Relaxed structures: Pbam Ru5Si3(010) on P4/nmm CaHI(001)

3 cells of Ru5Si3(010) on 4 of CaHI(001), with [001] along [100]; the film is strained by +2.2% and −0.1% in the plane and −0.8% along its normal. The learned potential PET-MAD placed the film on the substrate, for up to three pairs of terminations. DFT then relaxed up to 6 Å on each side of the interface, with the rest of the substrate held and the rest of the film rigid, and the same atoms of each slab alone.

The interface (24 Ca, 24 H, 24 I, 45 Ru and 27 Si atoms), relaxed in r2SCAN+rVV10:
144
Lattice="4.0116 0 0 0 16.0463 0 0 0 51.2" pbc="T T F"
I 2.009 -0.001 6.546
I 2.009 4.011 6.546
I 2.009 8.022 6.546
I 2.009 12.034 6.546
Ca 0.002 2.004 8.138
Ca 0.002 6.016 8.138
Ca 0.002 10.027 8.138
Ca 0.002 14.039 8.138
H 0.002 0 9.351
H 2.004 2.005 9.351
H 0.002 4.011 9.351
H 2.004 6.017 9.351
H 0.002 8.023 9.351
H 2.004 10.028 9.351
H 0.002 12.035 9.351
H 2.004 14.04 9.351
Ca 2.006 0 10.563
Ca 2.006 4.012 10.563
Ca 2.006 8.023 10.563
Ca 2.006 12.035 10.563
I 0 2.006 12.135
I 0 6.017 12.135
I 0 10.029 12.135
I 0 14.04 12.135
I 2.006 0 15.32
I 2.006 4.012 15.32
I 2.006 8.023 15.32
I 2.006 12.035 15.32
Ca 0 2.006 16.892
Ca 0 6.017 16.892
Ca 0 10.029 16.892
Ca 0 14.04 16.892
H 0 0 18.106
H 2.006 2.006 18.106
H 0 4.012 18.106
H 2.006 6.017 18.106
H 0 8.023 18.106
H 2.006 10.029 18.106
H 0 12.035 18.106
H 2.006 14.04 18.106
Ca 2.006 0 19.321
Ca 2.006 4.012 19.321
Ca 2.006 8.023 19.321
Ca 2.006 12.035 19.321
I 0 2.006 20.893
I 0 6.017 20.893
I 0 10.029 20.893
I 0 14.04 20.893
I 2.006 0 24.078
I 2.006 4.012 24.078
I 2.006 8.023 24.078
I 2.006 12.035 24.078
Ca 0 1.992 25.549
Ca 0 6.034 25.608
Ca 0 10.025 25.709
Ca 0 14.037 25.694
H 0 3.993 26.695
H 0 0.044 26.843
H 2.005 1.985 26.757
H 2.005 6.034 26.814
H 0 7.991 26.878
H 2.005 14.037 26.928
H 2.005 10.022 26.958
H 0 12.04 26.958
Ca 2.005 3.98 27.842
Ca 2.005 0.103 28.055
Ca 2.005 7.934 28.123
Ca 2.005 12.031 28.203
I 4.011 2.176 29.451
I 4.011 5.789 29.479
I 4.011 9.899 29.578
I 4.011 14.217 29.557
Ru 2.005 4.912 31.318
Ru 2.005 9.736 31.41
Ru 2.005 14.803 31.531
Si 2.005 1.175 31.874
Si 2.005 7.183 32.014
Si 2.005 12.141 31.954
Ru 4.01 2.875 32.18
Ru 4.01 13.589 32.602
Ru 4.011 8.269 32.746
Ru 4.01 0.203 32.945
Ru 4.01 5.64 33.005
Ru 4.011 10.986 32.96
Si 2.004 4.281 33.596
Si 2.005 9.765 33.841
Si 2.005 15.197 33.941
Ru 2.005 1.936 34.045
Ru 2.005 12.732 34.231
Ru 2.005 7.331 34.449
Ru 4.01 3.676 35.048
Si 4.011 1.089 35.135
Ru 4.01 9.213 35.144
Ru 4.01 14.462 35.12
Si 4.011 6.189 35.248
Si 4.011 11.735 35.177
Ru 2.005 0.218 36.202
Ru 2.005 10.914 36.241
Ru 2.005 5.375 36.255
Si 2.003 2.986 36.492
Si 2.004 8.573 36.623
Si 2.004 13.87 36.597
Ru 4.008 1.888 37.355
Ru 4.008 7.236 37.355
Ru 4.008 12.585 37.355
Ru 0.001 4.563 37.797
Ru 0.001 9.912 37.797
Ru 0.001 15.261 37.797
Si 2.007 0.374 38.664
Si 2.007 5.723 38.664
Si 2.007 11.072 38.664
Ru 2.003 2.817 38.954
Ru 2.003 8.166 38.954
Ru 2.003 13.514 38.954
Ru 4.009 1.056 39.984
Si 4.008 3.716 39.978
Ru 4.009 6.404 39.984
Si 4.008 9.065 39.978
Ru 4.009 11.753 39.984
Si 4.008 14.414 39.978
Ru 2.003 4.615 41.024
Ru 2.003 9.964 41.024
Ru 2.003 15.312 41.024
Si 2.004 1.678 41.409
Si 2.004 7.027 41.409
Si 2.004 12.376 41.409
Ru 4.009 2.899 42.175
Ru 4.009 8.248 42.175
Ru 4.009 13.597 42.175
Ru 4.008 0.236 42.574
Ru 4.008 5.585 42.574
Ru 4.008 10.933 42.574
Si 2.002 4.3 43.44
Si 2.002 9.648 43.44
Si 2.002 14.997 43.44
Ru 2.003 1.886 43.867
Ru 2.003 7.235 43.867
Ru 2.003 12.584 43.867
Ru 4.006 3.858 44.693
Ru 4.006 9.207 44.693
Ru 4.006 14.556 44.693
Si 4.008 1.071 44.773
Si 4.008 6.42 44.773
Si 4.008 11.768 44.773

The strained slab of Pbam Ru5Si3(010) alone (45 Ru and 27 Si atoms), relaxed in r2SCAN+rVV10:
72
Lattice="4.0116 0 0 0 16.0463 0 0 0 26.88" pbc="T T F"
Ru 2.003 4.029 6.914
Ru 2.003 9.377 6.914
Ru 2.003 14.725 6.914
Si 2.002 1.31 7.011
Si 2.002 6.659 7.011
Si 2.002 12.007 7.01
Ru 4.008 2.835 7.722
Ru 4.008 8.184 7.722
Ru 4.008 13.533 7.721
Ru 4.008 0.273 8.07
Ru 4.008 5.622 8.07
Ru 4.008 10.971 8.069
Si 2.003 4.545 9.163
Si 2.003 9.893 9.163
Si 2.003 15.242 9.163
Ru 2.003 1.984 9.337
Ru 2.003 7.333 9.337
Ru 2.003 12.682 9.336
Si 4.009 1.013 10.33
Ru 4.008 3.736 10.265
Si 4.009 6.361 10.33
Ru 4.008 9.085 10.265
Si 4.009 11.71 10.33
Ru 4.008 14.434 10.265
Ru 2.003 0.181 11.404
Ru 2.003 5.53 11.404
Ru 2.003 10.879 11.404
Si 2.002 3.123 11.75
Si 2.002 8.472 11.75
Si 2.002 13.821 11.751
Ru 4.006 1.887 12.537
Ru 4.006 7.236 12.537
Ru 4.006 12.585 12.537
Ru 4.01 4.563 12.979
Ru 4.01 9.912 12.979
Ru 4.01 15.261 12.979
Si 2.005 0.374 13.846
Si 2.005 5.723 13.846
Si 2.005 11.072 13.846
Ru 2.001 2.817 14.136
Ru 2.001 8.166 14.136
Ru 2.001 13.514 14.136
Ru 4.007 1.056 15.166
Si 4.006 3.716 15.16
Ru 4.007 6.404 15.166
Si 4.006 9.065 15.16
Ru 4.007 11.753 15.166
Si 4.006 14.414 15.16
Ru 2.001 4.615 16.206
Ru 2.001 9.963 16.206
Ru 2.001 15.312 16.206
Si 2.002 1.678 16.591
Si 2.002 7.027 16.591
Si 2.002 12.376 16.591
Ru 4.007 2.899 17.357
Ru 4.007 8.248 17.357
Ru 4.007 13.597 17.357
Ru 4.006 0.236 17.756
Ru 4.006 5.585 17.756
Ru 4.006 10.933 17.756
Si 2 4.3 18.622
Si 2 9.648 18.622
Si 2 14.997 18.622
Ru 2.001 1.886 19.049
Ru 2.001 7.235 19.049
Ru 2.001 12.583 19.049
Ru 4.004 3.858 19.875
Ru 4.004 9.207 19.875
Ru 4.004 14.556 19.875
Si 4.006 1.071 19.955
Si 4.006 6.42 19.955
Si 4.006 11.768 19.955

The interface (24 Ca, 24 H, 24 I, 45 Ru and 27 Si atoms), relaxed in r2SCAN+rVV10:
144
Lattice="4.0116 0 0 0 16.0463 0 0 0 53.76" pbc="T T F"
I 2.009 -0.001 7.392
I 2.009 4.011 7.392
I 2.009 8.022 7.392
I 2.009 12.034 7.392
Ca 0.002 2.004 8.984
Ca 0.002 6.016 8.984
Ca 0.002 10.027 8.984
Ca 0.002 14.039 8.984
H 0.002 0 10.197
H 2.004 2.005 10.197
H 0.002 4.011 10.197
H 2.004 6.017 10.197
H 0.002 8.023 10.197
H 2.004 10.028 10.197
H 0.002 12.035 10.197
H 2.004 14.04 10.197
Ca 2.006 0 11.409
Ca 2.006 4.012 11.409
Ca 2.006 8.023 11.409
Ca 2.006 12.035 11.409
I 0 2.006 12.981
I 0 6.017 12.981
I 0 10.029 12.981
I 0 14.04 12.981
I 2.006 0 16.166
I 2.006 4.012 16.166
I 2.006 8.023 16.166
I 2.006 12.035 16.166
Ca 0 2.006 17.738
Ca 0 6.017 17.738
Ca 0 10.029 17.738
Ca 0 14.04 17.738
H 0 0 18.952
H 2.006 2.006 18.952
H 0 4.012 18.952
H 2.006 6.017 18.952
H 0 8.023 18.952
H 2.006 10.029 18.952
H 0 12.035 18.952
H 2.006 14.04 18.952
Ca 2.006 0 20.167
Ca 2.006 4.012 20.167
Ca 2.006 8.023 20.167
Ca 2.006 12.035 20.167
I 0 2.006 21.738
I 0 6.017 21.738
I 0 10.029 21.738
I 0 14.04 21.738
I 2.006 0 24.924
I 2.006 4.012 24.924
I 2.006 8.023 24.924
I 2.006 12.035 24.924
Ca 0.002 6.02 26.44
Ca 4.004 1.976 26.462
Ca 4.006 10.062 26.468
Ca 3.999 14.042 26.563
H 4.009 3.968 27.581
H 2.01 6.021 27.555
H 0 8.075 27.593
H 1.991 1.961 27.696
H 1.994 10.077 27.712
H 3.998 0.007 27.798
H 4 12.032 27.811
H 1.985 14.041 27.811
Ca 2.004 4.027 28.73
Ca 2.008 8.007 28.747
Ca 1.989 0.054 29.03
Ca 1.991 11.993 29.048
I 0.02 6.014 30.135
I 3.971 2.229 30.508
I 3.985 9.815 30.534
I 3.978 14.057 30.604
Si 3.646 6.026 33.342
Si 3.635 0.6 33.411
Ru 3.655 3.257 33.374
Ru 3.658 8.802 33.385
Si 3.637 11.414 33.413
Ru 3.656 14.087 33.395
Ru 1.642 6.856 34.215
Ru 1.634 1.381 34.301
Ru 1.635 12.172 34.283
Si 1.644 3.739 34.684
Si 1.644 9.175 34.717
Si 1.643 14.522 34.712
Ru 3.646 5.082 35.473
Ru 3.644 10.461 35.548
Ru 3.642 15.782 35.574
Ru 3.649 7.777 35.94
Ru 3.646 2.413 35.965
Ru 3.645 13.126 35.978
Si 1.639 1.2 36.745
Si 1.641 6.516 36.652
Si 1.639 11.89 36.722
Ru 1.639 4.144 37.069
Ru 1.639 9.504 37.105
Ru 1.638 14.853 37.116
Ru 3.645 5.929 38.15
Ru 3.645 0.594 38.18
Si 3.644 3.267 38.155
Si 3.644 8.579 38.156
Ru 3.646 11.285 38.178
Si 3.643 13.945 38.17
Ru 1.638 2.369 39.188
Ru 1.638 7.718 39.188
Ru 1.638 13.066 39.188
Si 1.639 5.28 39.478
Si 1.639 10.629 39.478
Si 1.639 15.977 39.478
Ru 3.643 4.115 40.344
Ru 3.643 9.464 40.344
Ru 3.643 14.813 40.344
Ru 3.647 1.442 40.786
Ru 3.647 6.791 40.786
Ru 3.647 12.14 40.786
Si 1.641 2.602 41.653
Si 1.641 7.951 41.653
Si 1.641 13.3 41.653
Ru 1.638 5.037 41.895
Ru 1.638 10.386 41.895
Ru 1.638 15.735 41.895
Si 3.643 0.571 42.975
Si 3.643 5.92 42.975
Si 3.643 11.268 42.975
Ru 3.644 3.312 43.052
Ru 3.644 8.661 43.052
Ru 3.644 14.009 43.052
Ru 1.637 1.513 43.967
Ru 1.637 6.862 43.967
Ru 1.637 12.211 43.967
Si 1.637 4.085 44.164
Si 1.637 9.434 44.164
Si 1.637 14.783 44.164
Ru 3.642 5.248 45.245
Ru 3.642 10.596 45.245
Ru 3.642 15.945 45.245
Ru 3.647 2.489 45.64
Ru 3.647 7.837 45.64
Ru 3.647 13.186 45.64
Si 1.635 0.849 46.303
Si 1.635 6.197 46.303
Si 1.635 11.546 46.303
Ru 1.639 3.621 46.409
Ru 1.639 8.97 46.409
Ru 1.639 14.319 46.409

The strained slab of Pbam Ru5Si3(010) alone (45 Ru and 27 Si atoms), relaxed in r2SCAN+rVV10:
72
Lattice="4.0116 0 0 0 16.0463 0 0 0 26.88" pbc="T T F"
Si 3.631 0.604 6.88
Si 3.631 5.954 6.88
Si 3.631 11.303 6.88
Ru 3.631 3.328 6.979
Ru 3.631 8.678 6.979
Ru 3.631 14.026 6.979
Ru 1.626 1.424 7.798
Ru 1.626 6.777 7.798
Ru 1.626 12.124 7.798
Si 1.626 3.788 8.253
Si 1.626 9.141 8.253
Si 1.626 14.489 8.252
Ru 3.631 5.083 9.074
Ru 3.631 10.432 9.075
Ru 3.631 15.78 9.075
Ru 3.632 2.401 9.511
Ru 3.632 7.75 9.511
Ru 3.632 13.099 9.511
Si 1.626 1.171 10.256
Si 1.626 6.52 10.255
Si 1.626 11.87 10.256
Ru 1.626 4.131 10.642
Ru 1.626 9.48 10.643
Ru 1.626 14.828 10.643
Ru 3.632 0.565 11.719
Si 3.631 3.23 11.71
Ru 3.632 5.913 11.719
Si 3.631 8.578 11.711
Ru 3.632 11.262 11.719
Si 3.631 13.927 11.711
Ru 1.625 2.347 12.738
Ru 1.625 7.696 12.738
Ru 1.625 13.044 12.738
Si 1.626 5.258 13.028
Si 1.626 10.607 13.028
Si 1.626 15.955 13.028
Ru 3.63 4.093 13.894
Ru 3.63 9.442 13.894
Ru 3.63 14.791 13.894
Ru 3.634 1.42 14.336
Ru 3.634 6.769 14.336
Ru 3.634 12.118 14.336
Si 1.629 2.58 15.203
Si 1.629 7.929 15.203
Si 1.629 13.278 15.203
Ru 1.625 5.015 15.444
Ru 1.625 10.364 15.444
Ru 1.625 15.713 15.444
Si 3.631 0.549 16.525
Si 3.631 5.897 16.525
Si 3.631 11.246 16.525
Ru 3.631 3.29 16.602
Ru 3.631 8.639 16.602
Ru 3.631 13.987 16.602
Ru 1.624 1.491 17.517
Ru 1.624 6.84 17.517
Ru 1.624 12.189 17.517
Si 1.625 4.063 17.714
Si 1.625 9.412 17.714
Si 1.625 14.761 17.714
Ru 3.629 5.226 18.794
Ru 3.629 10.574 18.794
Ru 3.629 15.923 18.794
Ru 3.634 2.466 19.19
Ru 3.634 7.815 19.19
Ru 3.634 13.164 19.19
Si 1.622 0.827 19.853
Si 1.622 6.175 19.853
Si 1.622 11.524 19.853
Ru 1.627 3.599 19.959
Ru 1.627 8.948 19.959
Ru 1.627 14.297 19.959

The interface (24 Ca, 24 H, 24 I, 45 Ru and 27 Si atoms), relaxed in r2SCAN+rVV10:
144
Lattice="4.0116 0 0 0 16.0463 0 0 0 53.76" pbc="T T F"
I 2.009 -0.001 7.349
I 2.009 4.011 7.349
I 2.009 8.022 7.349
I 2.009 12.034 7.349
Ca 0.002 2.004 8.942
Ca 0.002 6.016 8.942
Ca 0.002 10.027 8.942
Ca 0.002 14.039 8.942
H 0.002 0 10.155
H 2.004 2.005 10.155
H 0.002 4.011 10.155
H 2.004 6.017 10.155
H 0.002 8.023 10.155
H 2.004 10.028 10.155
H 0.002 12.035 10.155
H 2.004 14.04 10.155
Ca 2.006 0 11.367
Ca 2.006 4.012 11.367
Ca 2.006 8.023 11.367
Ca 2.006 12.035 11.367
I 0 2.006 12.938
I 0 6.017 12.938
I 0 10.029 12.938
I 0 14.04 12.938
I 2.006 0 16.123
I 2.006 4.012 16.123
I 2.006 8.023 16.123
I 2.006 12.035 16.123
Ca 0 2.006 17.695
Ca 0 6.017 17.695
Ca 0 10.029 17.695
Ca 0 14.04 17.695
H 0 0 18.91
H 2.006 2.006 18.91
H 0 4.012 18.91
H 2.006 6.017 18.91
H 0 8.023 18.91
H 2.006 10.029 18.91
H 0 12.035 18.91
H 2.006 14.04 18.91
Ca 2.006 0 20.124
Ca 2.006 4.012 20.124
Ca 2.006 8.023 20.124
Ca 2.006 12.035 20.124
I 0 2.006 21.696
I 0 6.017 21.696
I 0 10.029 21.696
I 0 14.04 21.696
I 2.006 0 24.881
I 2.006 4.012 24.881
I 2.006 8.023 24.881
I 2.006 12.035 24.881
Ca 4.011 1.981 26.449
Ca 0 5.994 26.439
Ca 0 10.022 26.415
Ca 4.011 14.032 26.461
H 0 3.956 27.63
H 2.006 5.989 27.586
H 0 8.022 27.583
H 2.005 10.021 27.614
H 4.011 12.024 27.648
H 2.005 1.964 27.688
H 2.005 14.034 27.694
H 4.011 16.019 27.729
Ca 2.005 4.005 28.824
Ca 2.006 7.995 28.751
Ca 2.005 11.981 28.841
Ca 2.005 16.024 28.935
I 0.001 6.024 30.265
I 4.011 9.946 30.357
I 4.01 2.041 30.492
I 4.01 13.912 30.486
Ru 3.994 13.412 33.248
Ru 3.993 2.304 33.301
Si 3.992 4.85 33.429
Si 3.993 11.045 33.36
Si 3.992 15.89 33.425
Ru 3.993 7.455 34.104
Si 1.987 3.16 34.231
Si 1.987 8.858 34.255
Si 1.987 14.06 34.383
Ru 1.986 0.569 34.512
Ru 1.986 5.59 34.47
Ru 1.987 11.491 34.46
Ru 3.993 9.73 35.384
Ru 3.992 3.88 35.614
Ru 3.993 14.884 35.589
Si 3.992 1.274 35.831
Si 3.993 12.203 35.822
Si 3.992 6.235 36.018
Ru 1.986 7.79 36.364
Ru 1.987 2.402 36.644
Ru 1.987 13.19 36.662
Ru 1.986 5.09 37.102
Ru 1.986 10.492 37.069
Ru 1.986 15.822 37.135
Si 3.992 9.296 37.877
Si 3.992 14.665 38.044
Si 3.992 3.95 38.078
Ru 3.993 6.899 38.226
Ru 3.993 1.524 38.276
Ru 3.993 12.223 38.274
Si 1.987 0.636 39.296
Ru 1.986 3.311 39.302
Si 1.987 5.985 39.296
Ru 1.986 8.66 39.302
Si 1.987 11.334 39.296
Ru 1.986 14.008 39.302
Ru 3.992 5.063 40.346
Ru 3.992 10.412 40.346
Ru 3.992 15.761 40.346
Si 3.993 2.625 40.637
Si 3.993 7.974 40.637
Si 3.993 13.323 40.637
Ru 1.986 1.461 41.503
Ru 1.986 6.81 41.503
Ru 1.986 12.159 41.503
Ru 1.988 4.126 41.961
Ru 1.988 9.474 41.961
Ru 1.988 14.823 41.961
Si 3.995 5.335 42.772
Si 3.995 10.684 42.772
Si 3.995 16.033 42.772
Ru 3.993 2.441 43.146
Ru 3.993 7.79 43.146
Ru 3.993 13.138 43.146
Ru 1.988 0.605 44.086
Ru 1.988 5.954 44.086
Ru 1.988 11.303 44.086
Si 1.988 3.23 44.152
Si 1.988 8.579 44.152
Si 1.988 13.928 44.152
Ru 3.993 4.308 45.373
Ru 3.993 9.657 45.373
Ru 3.993 15.005 45.373
Si 3.99 1.434 45.489
Si 3.99 6.783 45.489
Si 3.99 12.132 45.489
Ru 1.982 2.401 46.321
Ru 1.982 7.75 46.321
Ru 1.982 13.099 46.321
Ru 1.989 5.154 46.497
Ru 1.989 10.503 46.497
Ru 1.989 15.852 46.497

The strained slab of Pbam Ru5Si3(010) alone (45 Ru and 27 Si atoms), relaxed in r2SCAN+rVV10:
72
Lattice="4.0116 0 0 0 16.0463 0 0 0 26.88" pbc="T T F"
Si 3.991 4.989 6.858
Si 3.991 10.337 6.858
Si 3.991 15.687 6.858
Ru 3.991 2.248 7.008
Ru 3.991 7.597 7.007
Ru 3.991 12.944 7.008
Si 1.986 3.22 7.889
Si 1.986 8.568 7.889
Si 1.986 13.917 7.888
Ru 1.986 0.47 7.968
Ru 1.986 5.82 7.968
Ru 1.986 11.167 7.968
Ru 3.991 4.091 9.085
Ru 3.991 9.439 9.085
Ru 3.991 14.788 9.085
Si 3.991 1.208 9.3
Si 3.991 6.557 9.3
Si 3.991 11.904 9.3
Ru 1.986 2.349 10.137
Ru 1.986 7.698 10.138
Ru 1.986 13.046 10.137
Ru 1.985 5.029 10.601
Ru 1.985 10.377 10.601
Ru 1.985 15.726 10.601
Si 3.991 3.873 11.526
Si 3.991 9.222 11.527
Si 3.991 14.57 11.526
Ru 3.992 1.432 11.744
Ru 3.992 6.781 11.744
Ru 3.992 12.13 11.744
Si 1.986 0.539 12.791
Ru 1.985 3.214 12.796
Si 1.986 5.888 12.791
Ru 1.985 8.562 12.796
Si 1.986 11.236 12.791
Ru 1.985 13.911 12.796
Ru 3.991 4.966 13.841
Ru 3.991 10.315 13.841
Ru 3.991 15.664 13.841
Si 3.992 2.528 14.132
Si 3.992 7.877 14.132
Si 3.992 13.226 14.132
Ru 1.985 1.364 14.998
Ru 1.985 6.713 14.998
Ru 1.985 12.062 14.998
Ru 1.988 4.029 15.456
Ru 1.988 9.377 15.456
Ru 1.988 14.726 15.456
Si 3.994 5.238 16.267
Si 3.994 10.587 16.267
Si 3.994 15.936 16.267
Ru 3.992 2.344 16.641
Ru 3.992 7.692 16.641
Ru 3.992 13.041 16.641
Ru 1.988 0.508 17.581
Si 1.987 3.133 17.647
Ru 1.988 5.857 17.581
Si 1.987 8.482 17.647
Ru 1.988 11.206 17.581
Si 1.987 13.83 17.647
Ru 3.992 4.211 18.868
Ru 3.992 9.56 18.868
Ru 3.992 14.908 18.868
Si 3.989 1.337 18.984
Si 3.989 6.686 18.984
Si 3.989 12.034 18.984
Ru 1.981 2.304 19.816
Ru 1.981 7.653 19.816
Ru 1.981 13.002 19.816
Ru 1.988 5.057 19.991
Ru 1.988 10.406 19.991
Ru 1.988 15.755 19.991
